Relaxed structures: Au3Tl on amorphous ZrO2

The learned potential PET-MAD made the oxide and the electrode by melting and quenching. DFT then relaxed the atoms toward forces of 0.1 eV/Å.

A periodic stack of oxide and electrode (Au46O84Tl15Zr42), relaxed in r2SCAN:
187
Lattice="10.5 0 0 0 10.5 0 0 0 27.6205" pbc="T T T"
Zr 3.24 2.689 0.083
Zr 0.928 6.067 0.266
Zr 9.23 9.463 0.595
O 7.877 7.758 0.706
Zr 9.874 2.475 0.793
Zr 6.608 1.181 0.937
O 0.322 4.339 1.08
O 0.077 7.862 1.107
O 0.07 0.499 1.214
O 3.401 0.641 1.245
O 5.091 2.869 1.189
O 4.903 8.264 1.227
O 7.831 2.945 1.367
Zr 6.568 4.553 1.749
O 7.53 9.995 1.725
O 4.696 5.747 1.803
O 2.42 2.787 2.029
O 1.942 6.178 2.15
O 2.434 8.918 2.067
Zr 1.735 0.328 2.406
Zr 6.908 8.122 2.37
Zr 3.686 7.34 2.696
O 7.431 6.067 2.815
O 5.781 1.034 2.945
O 10.253 2.626 2.895
Zr 1.183 4.21 3.095
Zr 0.599 7.712 3.102
Zr 4.227 2.505 3.195
O 8.76 8.199 3.395
O 10.34 5.807 3.52
O 5.82 3.899 3.593
O 0.472 9.728 3.635
O 5.348 7.88 3.842
O 8.438 0.798 4.013
O 2.787 1.034 4.015
O 3.081 4.176 4.061
O 2.322 7.521 4.305
Zr 8.667 6.328 4.539
Zr 9.431 2.487 4.822
Zr 6.507 0.749 4.864
O 0.757 3.558 5.045
O 8.457 4.366 4.973
Zr 9.433 9.778 5.025
O 4.859 2.107 5.178
O 10.281 7.739 5.387
Zr 6.317 4.067 5.503
O 7.419 9.361 5.485
O 6.863 6.293 5.653
O 7.381 2.313 5.842
O 5.003 10.043 5.776
Zr 3.298 0.621 5.905
O 10.129 0.953 5.928
Zr 5.737 8.031 5.898
Zr 2.63 4.065 6.041
Zr 1.888 7.629 6.251
O 3.92 7.482 6.396
O 4.63 4.487 6.49
O 2.07 9.668 6.526
O 1.732 5.679 6.743
O 2.631 2.228 6.925
Tl 8.998 8.96 8.095
Tl 0.85 0.74 8.253
Au 4.466 6.205 8.261
Tl 10.389 4.432 8.841
Au 6.282 8.107 8.913
Tl 4.253 2.858 8.992
Au 5.736 0.414 9.064
Au 0.692 7.369 9.614
Au 3.281 8.277 9.637
Au 8.558 6.578 9.764
Au 2.624 5.184 9.998
Au 6.029 5.43 10.212
Au 7.868 9.778 10.535
Au 3.357 0.371 10.618
Au 9.889 1.025 10.647
Au 1.697 2.692 10.698
Tl 7.014 2.076 11.039
Au 5.326 9.024 11.456
Au 8.121 4.53 11.632
Au 10.258 9.037 11.819
Tl 3.156 7.192 12.383
Au 1.497 0.627 12.615
Au 10.039 2.872 12.599
Au 1.717 4.729 12.7
Au 3.674 2.486 12.813
Tl 9.794 6.46 12.807
Au 7.655 8.43 13.106
Au 5.76 0.58 13.243
Tl 5.746 5.164 13.161
Au 7.622 2.675 13.976
Au 1.353 8.808 14.083
Tl 9.337 0.157 14.235
Au 5.183 8.54 14.204
Au 1.362 2.609 14.689
Au 3.295 0.324 14.826
Au 3.433 4.508 14.935
Au 9.696 4.412 15.03
Au 1.203 6.257 15.177
Au 5.21 2.382 15.329
Tl 8.448 7.15 15.724
Au 5.411 6.301 15.866
Au 3.206 8.002 15.965
Au 7.149 4.234 16.328
Tl 6.462 10.268 16.28
Au 0.83 0.558 16.428
Au 8.945 2.073 16.433
Au 0.543 8.363 16.905
Au 2.977 2.49 17.029
Au 1.028 4.595 17.368
Au 3.312 10.274 17.596
Au 5.142 8.269 18.034
Tl 4.723 4.383 18.257
Au 6.937 6.237 18.443
Au 9.775 6.501 18.467
Au 8.974 3.899 18.567
Au 0.871 2.283 18.806
Tl 2.434 7.072 18.878
Au 8.889 1.1 19.08
Tl 5.92 1.406 19.053
Tl 8.051 8.873 19.117
Au 0.717 10.036 19.118
O 6.399 3.376 20.695
O 4.506 5.544 20.945
O 5.336 0.361 21.197
O 8.242 5.505 21.33
O 3.31 2.302 21.43
O 1.7 4.952 21.42
Zr 6.406 6.46 21.404
O 6.952 8.37 21.43
O 0.931 7.394 21.491
Zr 10.266 5.711 21.59
O 7.964 1.423 21.704
Zr 4.802 3.626 21.835
O 10.108 3.556 21.838
Zr 0.698 9.445 21.899
Zr 8.018 3.377 21.996
Zr 2.972 6.595 22.023
O 2.817 9.008 21.986
Zr 3.604 0.328 22.238
O 1.334 0.851 22.246
Zr 6.982 10.294 22.233
Zr 1.554 3.038 22.379
O 9.199 9.495 22.383
O 4.929 7.21 22.735
O 6.323 4.814 22.89
O 3.33 4.368 23.143
O 5.543 2.501 23.529
O 10.046 5.896 23.516
O 5.265 10.073 23.644
O 2.654 6.752 23.994
O 0.668 8.926 24.044
O 3.12 1.129 24.071
O 8.39 3.291 24.062
O 7.621 0.301 24.291
O 1.195 3.4 24.411
Zr 9.128 9.378 24.399
Zr 5.328 8.101 24.461
O 7.416 8.087 24.496
Zr 6.09 4.178 24.848
Zr 2.785 4.766 25.044
O 10.094 0.658 25.074
Zr 4.999 1.202 25.146
Zr 9.722 4.826 25.174
O 7.698 5.404 25.213
O 4.725 5.708 25.303
Zr 1.884 8.024 25.392
O 3.712 8.95 25.398
Zr 1.559 1.017 25.501
Zr 8.422 1.808 25.469
O 4.123 3.211 25.686
O 1.169 5.929 25.798
O 6.53 2.425 26.019
Zr 7.749 7.045 26.436
O 9.189 8.706 26.357
O 3.456 0.987 26.485
O 9.48 3.226 26.497
O 5.754 7.7 26.455
O 1.622 9.765 26.575
O 9.523 6.012 26.864
O 5.603 0.127 27.131
O 1.319 2.221 27.103
O 2.951 4.784 27.308
O 2.779 7.446 27.301
O 8.465 0.909 27.437
Zr 4.593 6.287 27.429
O 6.47 5.384 27.532
Zr 3.693 9.578 27.567

A periodic stack of oxide and electrode (Au46O84Tl15Zr42), relaxed in r2SCAN:
187
Lattice="10.5 0 0 0 10.5 0 0 0 27.8324" pbc="T T T"
Zr 6.777 5.84 0.149
Zr 6.992 1.299 0.442
Zr 1.873 3.404 0.381
O 5.703 10.031 0.359
O 2.839 1.564 0.594
Zr 9.23 3.665 0.651
O 0.43 5.016 0.942
O 2.795 6.793 1.262
O 0.008 7.618 1.384
Zr 8.943 9.153 1.436
O 0.163 2.458 1.486
O 7.59 3.089 1.648
O 8.471 5.474 1.621
Zr 1.89 8.799 1.758
O 3.208 3.749 1.936
O 5.727 5.383 1.931
O 5.581 1.536 2.035
O 0.258 10.039 2.103
O 8.276 0.522 2.256
O 3.304 10.162 2.457
Zr 3.678 1.753 2.581
Zr 3.714 5.652 2.693
O 7.897 8.117 2.689
Zr 10.365 6.039 2.78
Zr 10.271 1.246 3.119
Zr 7.224 4.648 3.171
O 1.75 1.79 3.579
O 1.607 5.338 3.622
O 2.193 8.126 3.605
O 4.589 7.208 3.714
O 5.879 9.89 3.7
Zr 6.9 1.202 3.821
O 6.086 3.244 3.991
O 9.168 4.953 4.021
O 8.756 2.287 4.063
Zr 4.035 9.219 4.223
O 10.192 7.379 4.346
Zr 7.076 8.396 4.504
O 4.11 1.299 4.587
O 3.971 4.717 4.593
O 6.944 6.171 4.686
O 8.1 10.146 4.848
O 0.109 0.471 5.118
Zr 2.058 1.281 5.507
Zr 1.927 4.603 5.519
Zr 1.371 7.785 5.51
O 2.617 9.735 5.575
O 0.545 3.055 5.717
Zr 4.91 6.339 5.724
Zr 8.997 6.054 5.785
O 5.354 8.345 5.775
O 6.806 1.837 5.873
Zr 5.091 3.037 5.854
Zr 9.046 2.563 6.072
O 2.903 6.538 6.099
O 8.277 7.931 6.215
O 3.014 2.966 6.281
O 0.483 5.882 6.281
Zr 9.34 9.825 6.426
O 8.545 4.354 6.73
O 5.563 4.734 6.706
O 0.438 8.766 6.919
O 9.088 1.061 7.373
Tl 6.463 0.076 8.139
Tl 2.954 10.116 8.467
Tl 0.982 2.178 8.886
Au 4.712 2.113 8.95
Tl 7.072 3.775 9.002
Au 3.942 7.53 9.299
Tl 8.449 8.298 9.327
Tl 0.837 6.873 9.361
Au 6.279 6.343 9.815
Au 3.995 4.773 10.044
Au 0.16 0.212 10.819
Au 9.145 2.486 10.838
Au 0.871 4.399 10.846
Au 8.668 5.447 10.835
Au 2.143 8.893 11.038
Au 7.782 0.091 11.116
Au 4.277 0.159 11.261
Au 2.914 2.608 11.251
Au 5.971 2.184 11.641
Tl 5.952 8.422 11.791
Tl 2.71 6.446 12.379
Tl 9.638 8.683 12.634
Au 4.859 4.497 12.713
Au 2.083 0.634 13.007
Au 7.743 3.714 12.983
Au 10.359 5.874 12.985
Tl 0.219 2.826 13.332
Au 7.551 6.474 13.323
Au 7.353 1.044 13.775
Au 3.97 9.27 13.846
Au 5.078 6.794 14.576
Au 6.813 8.91 14.718
Au 1.156 9.081 14.847
Tl 4.406 1.698 14.888
Au 3.432 4.661 15.17
Au 6.17 4.322 15.268
Au 8.955 4.596 15.352
Au 1.255 6.421 15.358
Au 9.217 10.279 15.353
Au 9.19 7.446 15.55
Au 1.237 1.155 15.625
Au 1.043 3.803 15.989
Au 7.624 2.136 16.28
Au 3.363 8.136 16.264
Au 7.225 10.014 17.277
Au 7.224 7.237 17.678
Au 10.013 1.863 17.783
Au 4.702 3.885 17.797
Au 7.325 4.452 17.86
Au 1.879 9.822 18.038
Au 2.641 1.917 18.11
Au 4.652 6.728 18.247
Tl 4.659 10.095 18.233
Au 9.944 4.49 18.343
Au 9.727 9.789 18.423
Au 2.209 4.514 18.528
Au 9.81 7.142 18.5
Au 1.982 7.158 18.55
Tl 7.433 1.799 19.642
Tl 0.649 2.295 20.412
Tl 6.336 5.692 20.417
O 4.404 9.764 20.732
O 7.779 8.961 20.759
O 0.682 5.166 21.138
O 1.299 8.457 21.419
Zr 9.651 8.739 21.419
O 5.577 2.904 21.451
O 3.376 4.91 21.542
Zr 2.131 6.431 21.642
O 8.452 3.5 21.669
Zr 6.14 9.441 21.726
O 9.673 0.153 21.972
O 9.025 6.76 22.134
Zr 2.894 9.668 22.093
Zr 9.707 4.845 22.337
O 2.767 1.343 22.439
Zr 3.89 3.227 22.363
O 3.565 7.696 22.563
O 6.921 0.465 22.804
Zr 6.845 3.382 22.946
O 6.375 7.835 22.935
O 4.602 9.822 23.378
O 5.337 4.659 23.562
O 1.394 6.336 23.627
O 9.41 8.759 23.67
Zr 8.847 0.329 23.788
O 1.535 9.904 23.79
O 5.153 2.365 24.045
O 0.094 3.954 23.985
O 8.116 4.881 23.974
Zr 8.101 7.01 24.031
O 2.774 3.42 24.224
Zr 1.784 1.351 24.278
Zr 4.706 7.744 24.29
O 7.819 2.212 24.381
Zr 5.721 0.538 24.653
O 10.274 1.425 24.745
Zr 0.855 8.154 24.851
Zr 1.607 4.839 25.097
O 9.762 6.657 25.202
O 7.443 10.024 25.19
O 3.997 5.989 25.346
O 2.844 8.169 25.316
Zr 9.139 3.373 25.404
O 6.633 7.265 25.383
Zr 4.71 3.971 25.462
O 3.13 0.933 25.614
O 4.995 9.365 25.808
O 0.491 3.553 26.532
O 5.597 1.529 26.629
O 1.482 6.289 26.553
O 0.149 8.563 26.635
O 3.06 4.094 26.765
O 6.07 4.452 26.782
Zr 6.754 8.87 26.831
O 8.729 4.987 26.913
O 8.469 2.35 27.116
Zr 3.346 7.144 27.074
Zr 3.962 0.22 27.326
Zr 10.056 6.662 27.287
O 5.349 7.221 27.651
O 8.152 10.159 27.71
O 8.129 7.546 27.765
O 2.869 9.046 27.806

A periodic stack of oxide and electrode (Au46O84Tl15Zr42), relaxed in r2SCAN:
187
Lattice="10.5 0 0 0 10.5 0 0 0 27.7032" pbc="T T T"
O 2.986 2.432 0.031
O 5.631 5.654 0.142
Zr 7.59 9.741 0.088
O 9.548 3.506 0.197
Zr 3.932 4.382 0.224
Zr 7.659 2.471 0.256
O 1.69 8.475 0.387
O 5.515 2.747 0.481
O 0.88 1.054 0.734
O 9.625 9.092 0.774
O 8.706 0.863 0.92
O 2.883 5.935 0.998
O 7.948 6.272 1.117
O 3.346 0.092 1.199
O 6.179 0.461 1.219
O 0.192 6.137 1.535
O 1.303 3.628 1.613
Zr 5.963 7.02 1.613
O 4.595 8.459 1.816
O 7.275 8.648 1.948
Zr 2.487 1.916 2.117
O 7.633 3.336 2.103
Zr 9.734 4.093 2.238
Zr 2.486 8.923 2.173
O 3.903 3.844 2.298
Zr 9.205 7.473 2.349
Zr 10.064 0.285 2.374
Zr 5.799 2.749 2.913
Zr 2.276 5.154 2.907
O 1.659 0.251 3.038
O 0.274 8.771 3.04
Zr 5.47 10.037 3.01
O 4.289 1.318 3.131
O 10.108 2.256 3.132
O 8.811 5.556 3.297
O 2.451 7.181 3.263
O 5.92 6.427 3.457
O 6.691 1.128 3.774
O 0.519 4.653 3.969
O 3.696 9.37 4.047
O 9.081 10.407 4.069
O 2.299 2.574 4.164
O 8.77 7.683 4.46
O 5.708 3.642 4.658
O 6.377 9.248 4.718
O 3.085 5.297 4.816
Zr 2.637 0.443 4.987
Zr 9.547 5.789 5.149
Zr 0.391 2.777 5.164
Zr 6.441 7.243 5.166
Zr 2.835 7.447 5.218
Zr 10.349 9.101 5.272
Zr 7.633 0.232 5.441
O 0.636 0.801 5.51
O 0.619 7.072 5.54
O 9.165 3.766 5.687
Zr 3.563 3.556 5.887
O 1.93 9.182 5.872
O 4.661 7.313 5.98
O 3.821 1.513 6.125
O 7.561 5.777 6.056
Zr 6.874 3.773 6.3
O 7.313 1.861 6.534
O 1.672 3.532 6.544
O 8.892 9.555 6.512
O 5.088 4.018 7.117
Tl 5.318 0.238 7.739
Tl 0.194 5.271 7.982
Tl 7.011 7.804 8.397
Au 0.181 1.518 9.635
Au 2.864 1.487 9.608
Au 1.466 9.495 9.632
Au 4.318 4.008 9.809
Au 9.278 9.532 9.826
Au 8.037 1.55 9.92
Au 4.259 6.694 9.998
Au 1.58 6.827 10.021
Au 4.124 9.411 9.999
Au 1.7 4.022 10.07
Au 6.934 4.11 10.079
Au 9.337 6.772 10.25
Au 9.543 3.987 10.414
Au 5.386 1.526 10.466
Au 6.799 9.577 10.872
Au 6.76 6.671 11.082
Tl 1.399 1.132 12.252
Tl 0.028 8.381 12.42
Au 4.784 8.683 12.631
Au 0.872 4.756 12.708
Au 2.742 6.718 12.689
Au 7.14 1.417 12.76
Tl 3.937 3.784 12.806
Au 7.409 4.353 12.94
Au 9.533 2.66 13.146
Au 4.513 0.888 13.268
Au 7.426 8.328 13.403
Au 5.408 6.172 13.61
Au 2.404 9.448 13.679
Au 9.298 6.19 13.976
Au 9.119 0.005 14.076
Au 1.273 2.737 14.741
Au 1.082 5.403 15.411
Au 3.624 7.608 15.459
Tl 6.518 0.534 15.636
Au 3.873 2.337 15.696
Au 0.845 0.277 15.825
Au 3.88 4.987 15.796
Tl 7.045 5.23 15.787
Au 0.992 8.052 15.782
Au 8.848 8.284 15.839
Au 3.613 10.211 16.099
Au 6.163 8.08 16.176
Tl 9.207 2.788 16.256
Au 1.95 3.63 17.374
Au 9.805 6.23 17.395
Au 5.569 3.44 17.67
Au 9.319 10.173 17.828
Tl 3.954 6.348 18.349
Au 7.249 1.414 18.374
Au 5.01 9.512 18.466
Au 0.78 1.402 18.634
Tl 1.407 8.66 18.613
Tl 3.629 1.482 18.718
Tl 7.471 8.199 18.883
Au 10.312 4.051 18.996
Tl 7.598 4.914 19.093
Tl 9.033 1.825 20.459
O 1.83 6.503 20.633
O 2.686 9.859 21.025
O 5.006 1.481 21.118
O 4.336 4.672 21.073
O 10.257 8.633 21.308
Zr 4.774 10.001 21.314
O 7.272 3.959 21.374
O 6.792 9.707 21.485
Zr 3.462 6.311 21.778
Zr 0.993 10.323 21.775
Zr 5.367 3.248 21.92
O 4.77 7.842 21.974
O 9.939 4.979 22.106
Zr 0.502 6.791 22.055
O 7.323 6.813 22.225
Zr 8.336 8.835 22.248
O 1.553 1.79 22.387
Zr 8.047 5.013 22.875
Zr 0.562 3.404 22.966
O 1.827 5.024 23.017
O 2.059 7.587 23.053
O 9.336 10.454 23.141
O 4.278 0 23.361
O 9.546 7.386 23.483
O 4.102 2.902 23.591
O 1.61 10.112 23.646
O 6.395 4.091 23.655
O 4.305 5.85 23.673
Zr 5.84 7.15 23.716
O 6.818 1.353 23.941
O 9.305 3.012 23.882
O 7.234 8.858 24.122
Zr 2.821 1.264 24.195
Zr 8.786 1.136 24.648
O 1.663 2.999 24.799
Zr 2.888 4.817 24.821
O 7.449 6.205 24.824
O 4.619 8.383 24.779
Zr 2.521 8.53 24.796
Zr 5.742 10.191 24.817
Zr 5.884 2.913 25.14
Zr 9.018 7.865 25.347
O 4.545 1.338 25.575
O 2.551 6.673 25.7
O 0.588 8.289 25.801
O 4.439 4.172 25.939
O 10.437 1.411 26.008
O 9.028 9.851 26.005
O 2.405 10.362 25.957
O 7.243 1.177 26.35
O 7.312 3.806 26.357
O 9.679 6.241 26.511
O 1.819 4.619 26.767
O 7.49 7.866 26.827
O 5.614 9.745 26.787
Zr 7.636 5.748 26.922
Zr 0.469 10.046 26.947
Zr 0.889 2.819 27.182
Zr 1.143 6.594 27.37
Zr 4.598 0.848 27.613

A periodic stack of oxide and electrode (Au46O84Tl15Zr42), relaxed in r2SCAN:
187
Lattice="10.5 0 0 0 10.5 0 0 0 27.5169" pbc="T T T"
O 6.304 4.134 0.109
Zr 0.505 7.505 0.067
Zr 7.49 8.936 0.093
Zr 3.776 9.774 0.114
Zr 7.956 5.546 0.179
O 8.28 0.3 0.293
O 8.878 3.363 0.286
O 2.423 6.172 0.262
Zr 7.099 2.164 0.365
Zr 4.445 6.101 0.577
O 0.141 1.569 1.073
O 8.698 7.514 1.144
O 0.812 4.027 1.347
O 4.041 8.118 1.321
O 2.916 0.514 1.438
O 0.257 9.349 1.4
O 5.534 1.614 1.596
O 3.675 4.373 1.746
O 6.39 9.255 1.907
O 8.319 4.916 2.133
O 5.786 6.317 2.13
O 0.659 6.868 2.056
O 7.896 2.085 2.338
Zr 9.581 3.216 2.322
Zr 1.883 5.283 2.527
Zr 1.227 0.479 2.55
Zr 4.165 2.552 2.739
Zr 9.784 8.121 3.041
Zr 6.959 0.388 3.079
Zr 5.051 8.091 3.131
O 8.788 9.926 3.284
Zr 6.963 5.361 3.523
O 2.466 1.79 3.645
O 3.208 6.744 3.571
O 10.401 1.778 3.665
O 0.129 4.407 3.734
O 5.455 3.896 3.805
O 8.293 6.951 4.024
O 0.782 9.569 4.044
O 5.289 1.333 4.15
O 2.69 4.244 4.296
O 3.717 9.22 4.271
O 6.286 9.322 4.418
O 5.734 6.679 4.735
O 0.352 7.078 4.702
O 7.948 4.209 4.913
O 7.797 1.282 4.954
Zr 1.108 2.944 5.004
Zr 2.153 8.079 4.986
Zr 9.545 0.327 5.137
Zr 4.092 5.389 5.216
Zr 6.307 2.715 5.44
Zr 9.604 5.542 5.417
Zr 7.312 7.919 5.833
Zr 4.92 10.208 5.84
O 8.889 9.138 5.938
O 0.365 1.445 6.177
O 2.977 6.669 6.211
O 0.32 4.297 6.315
O 5.204 4.208 6.382
O 5.495 1.402 6.693
O 8.353 6.429 6.698
O 5.869 8.819 6.874
Au 2.566 9.68 7.353
Tl 2.908 2.674 7.705
Au 9.395 1.322 8.239
Au 3.797 7.157 8.353
Tl 9.207 8.816 8.548
Tl 5.775 5.192 8.771
Tl 10.064 4.161 8.906
Au 7.043 0.261 9.08
Au 4.137 0.614 9.359
Au 2.147 5.134 9.529
Au 1.497 8.058 9.488
Au 1.307 0.358 9.653
Au 5.417 8.727 9.929
Au 7.959 2.556 10.23
Au 5.282 3.002 10.462
Au 2.58 2.636 10.72
Tl 7.742 7.033 10.796
Au 3.634 6.934 11.097
Au 0.13 6.205 11.179
Au 10.238 9.052 11.299
Au 10.4 2.208 11.37
Au 5.914 0.341 11.627
Au 7.726 4.386 12.221
Tl 2.843 9.999 12.382
Au 2.437 4.797 12.505
Au 5.188 5.14 12.684
Au 5.41 8.244 12.823
Au 7.922 1.751 13.001
Au 8.07 9.315 13.008
Au 4.585 2.368 13.067
Au 10.284 4.41 13.212
Au 10.422 0.208 13.409
Au 1.807 2.282 13.545
Au 7.468 6.607 13.781
Tl 0.308 7.46 13.778
Au 3.266 6.946 14.009
Au 5.982 0.1 14.384
Au 10.043 2.303 15.11
Au 3.496 4.306 15.136
Au 8.36 4.485 15.272
Au 6.082 2.756 15.421
Au 3.519 9.313 15.493
Au 3.592 1.558 15.704
Au 6.138 8.151 15.775
Au 8.718 10.326 15.845
Au 1.138 0.187 15.999
Au 5.914 5.402 16.087
Au 8.861 7.535 16.055
Tl 0.729 4.766 16.405
Au 1.14 7.889 16.517
Au 3.713 6.856 16.791
Au 6.016 0.355 17.06
Au 8.256 2.456 17.178
Tl 7.966 5.42 18.275
Tl 0.247 1.763 18.505
Tl 3.077 10.306 18.451
Tl 3.264 4.708 18.566
Au 8.268 0.018 18.712
Tl 5.766 2.68 18.69
Tl 9.883 8.169 18.849
Tl 5.759 8.396 18.783
O 0.798 10.052 20.893
O 7.591 2.358 21.029
O 0.709 3.049 21.041
O 8.062 5.803 21.195
O 5.682 7.343 21.162
O 3.253 1.387 21.31
O 5.957 10.359 21.33
Zr 7.827 0.41 21.497
O 0.549 6.613 21.469
O 3.21 8.231 21.628
O 5.312 4.415 21.72
Zr 1.1 1.304 21.923
Zr 7.332 4.056 21.9
O 2.815 4.878 21.893
Zr 1.187 8.472 21.96
Zr 0.743 4.751 22.122
Zr 4.264 6.42 22.203
Zr 7.412 7.309 22.182
O 8.521 9.024 22.222
Zr 4.171 10.176 22.198
Zr 3.863 3.087 22.375
O 9.656 1.198 22.639
O 9.224 4.202 23.028
O 2.279 10.115 23.196
O 1.997 2.5 23.402
O 4.564 1.37 23.547
O 5.958 6.455 23.529
O 7.41 0.462 23.67
O 6.875 3.296 23.724
O 0.409 8.712 23.849
O 4.939 9.228 23.947
O 3.349 7.005 24.003
O 8.608 7.095 23.971
O 0.983 5.202 24.089
Zr 8.696 2.167 24.233
O 4.023 3.935 24.269
Zr 8.961 9.258 24.334
Zr 9.493 5.464 24.785
Zr 2.399 8.861 24.914
Zr 5.76 0.448 25.066
Zr 2.927 2.099 25.216
Zr 5.542 7.55 25.216
O 9.524 0.496 25.271
O 9.841 3.382 25.364
Zr 5.856 3.898 25.441
Zr 2.572 5.635 25.436
O 7.104 8.982 25.402
O 7.633 5.1 25.649
O 3.467 0.106 25.67
O 1.306 7.161 25.69
O 7.23 2 25.825
O 4.816 2.239 26.098
O 4.651 5.602 26.062
O 2.204 3.8 26.245
O 1.224 1.465 26.27
O 3.903 8.09 26.256
O 9.49 8.703 26.49
O 9.891 5.769 26.858
O 1.626 9.312 26.854
O 5.673 10.195 27.029
Zr 10.364 0.056 27.113
Zr 0.427 3.173 27.05
O 6.439 7.092 27.15

A periodic stack of oxide and electrode (Au46O84Tl15Zr42), relaxed in r2SCAN:
187
Lattice="10.5 0 0 0 10.5 0 0 0 27.2371" pbc="T T T"
Zr 9.288 0.942 0.223
Zr 1.628 8.683 0.298
Zr 6.984 3.474 0.439
O 0.123 9.922 0.374
O 2.936 4.621 0.485
Zr 9.441 6.128 0.54
O 5.357 10.166 0.848
O 2.879 1.692 0.867
O 0.397 4.518 0.985
O 3.253 7.131 1.073
O 0.558 7.159 1.147
O 5.976 7.59 1.101
O 0.312 2.01 1.382
O 8.048 9.956 1.444
O 5.613 2.31 1.527
O 5.536 4.92 1.535
O 8.252 4.791 1.607
O 8.182 2.065 1.696
Zr 1.88 5.721 2.009
O 8.603 7.291 2.015
O 2.601 9.581 1.954
Zr 4.426 8.537 2.069
Zr 6.638 0.659 2.362
Zr 1.847 1.02 2.499
Zr 6.878 6.369 2.587
Zr 9.753 3.332 2.708
Zr 4.975 3.625 3.147
O 3.173 4.711 3.239
Zr 8.969 8.979 3.15
O 0.066 5.123 3.4
O 5.343 9.842 3.401
O 0.156 10.247 3.369
O 3.525 2.099 3.496
O 4.969 7.131 3.486
O 0.964 2.546 3.716
O 2.173 7.099 3.664
O 6.637 4.767 3.9
O 7.888 10.475 3.996
O 5.945 1.881 4.06
O 7.392 7.81 4.089
O 8.956 2.432 4.354
O 2.217 0.395 4.503
O 10.204 7.854 4.463
Zr 1.587 8.916 4.715
Zr 4.256 0.615 4.928
Zr 3.559 6.181 4.951
Zr 5.821 8.518 5.126
O 3.754 8.947 5.134
Zr 0.018 1.112 5.244
Zr 2.489 3.159 5.158
O 4.482 4.319 5.239
Zr 0 6.014 5.202
Zr 7.415 1.463 5.535
O 1.838 5.007 5.541
O 8.663 5.475 5.729
Zr 6.715 5.003 5.954
O 5.434 6.733 6
O 5.98 10.405 6.007
O 0.563 9.862 6.15
O 3.718 1.905 6.278
O 1.02 2.412 6.325
O 6.898 3.135 6.536
O 8.974 0.912 6.592
Au 1.977 7.362 7.033
Tl 9.203 8.966 7.613
Tl 9.467 3.247 8.146
Tl 5.112 2.062 8.422
Au 0.171 5.945 8.62
Tl 1.456 1.178 8.656
Au 5.44 5.525 8.738
Au 2.784 5.28 8.854
Au 8.023 5.814 8.874
Au 3.872 7.823 9.04
Au 1.204 8.628 9.472
Au 6.534 7.981 9.847
Au 3.578 10.29 10.009
Tl 7.668 0.832 10.241
Au 1.633 3.549 10.653
Au 4.329 3.856 10.74
Au 7.027 3.97 10.853
Au 9.578 7.193 10.982
Au 9.646 4.512 11.103
Au 9.916 9.835 11.21
Au 10.147 1.927 11.823
Au 4.74 6.893 11.775
Au 5.528 9.608 11.868
Au 5.703 1.883 12.211
Tl 2.691 1.201 12.347
Tl 1.676 7.843 12.3
Au 2.79 5.14 12.678
Tl 7.686 7.999 13.027
Au 5.428 4.5 13.292
Au 8.159 4.665 13.512
Au 0.391 4.122 13.638
Au 0.03 0.012 13.858
Tl 8.167 1.881 14.293
Au 5.457 0.242 14.383
Tl 4.231 8.057 14.616
Au 2.871 3.095 14.682
Au 2.477 0.39 15.229
Au 6.446 6.184 15.187
Au 2.293 5.814 15.273
Au 1.243 8.392 15.295
Tl 9.674 6.262 15.37
Au 5.467 2.859 15.572
Au 0.455 2.391 15.83
Au 6.52 8.969 16.315
Tl 9.295 9.705 16.293
Au 4.575 5.179 17.048
Au 4.571 0.64 17.055
Au 7.248 1.279 17.23
Au 7.19 4.032 17.453
Au 2.143 4.072 17.648
Au 7.324 6.728 17.752
Au 2.582 9.394 17.757
Au 9.88 4.049 17.876
Au 2.218 6.741 17.889
Au 9.899 1.345 18.214
Au 2.162 1.487 18.263
Au 9.968 6.689 18.398
Tl 4.854 7.8 18.91
Au 0.046 9.231 18.859
Tl 4.858 3.028 19.105
Tl 7.587 9.939 19.542
O 1.488 4.571 20.493
O 6.994 1.629 20.81
O 4.673 5.57 20.77
O 2.994 7.814 20.798
O 8.177 4.699 21.044
O 10.145 2.849 21.093
O 3.311 1.177 21.249
Zr 1.729 2.482 21.238
Zr 10.18 5.123 21.175
O 6.915 7.456 21.323
O 5.142 10.031 21.333
Zr 2.799 5.913 21.378
O 1.119 10.107 21.509
O 0.461 6.902 21.566
Zr 6.41 5.581 21.677
Zr 8.231 2.724 21.795
Zr 3.107 9.565 21.777
O 3.175 3.671 21.991
Zr 5.233 1.581 22.07
Zr 10.476 8.758 22.424
O 8.534 9.487 22.364
O 6.355 3.502 22.456
Zr 6.319 8.892 22.552
O 4.474 8.244 23.101
O 10.391 4.724 23.157
O 6.524 0.497 23.27
O 1.425 2.221 23.308
O 2.534 5.702 23.385
O 1.716 8.244 23.534
O 8.875 1.999 23.632
O 6.277 5.963 23.637
O 3.134 10.413 23.677
O 4.616 2.515 23.831
O 9.611 7.321 23.867
Zr 2.894 3.663 24.027
Zr 8.328 0.059 24.135
O 10.351 10.113 24.176
O 8.042 4.402 24.345
Zr 0.888 6.38 24.406
O 7.154 8.572 24.524
Zr 6.016 3.912 24.57
Zr 1.513 0.656 24.65
Zr 8.006 6.526 24.818
Zr 3.515 8.601 24.826
Zr 9.775 3.506 24.861
O 4.234 4.741 25.269
O 1.282 4.233 25.352
O 2.865 2.149 25.647
O 5.071 10.07 25.582
O 9.759 5.632 25.79
O 1.98 7.364 25.902
O 0.25 1.8 25.963
O 4.901 7.563 26.015
O 7.952 0.047 26.148
O 5.881 2.471 26.176
O 2.525 9.986 26.171
O 6.534 5.086 26.377
O 8.633 2.929 26.576
Zr 6.557 8.914 26.633
Zr 4.425 1.114 26.658
O 8.069 7.391 26.654
Zr 4.574 5.806 27.025
Zr 1.643 3.095 27.156
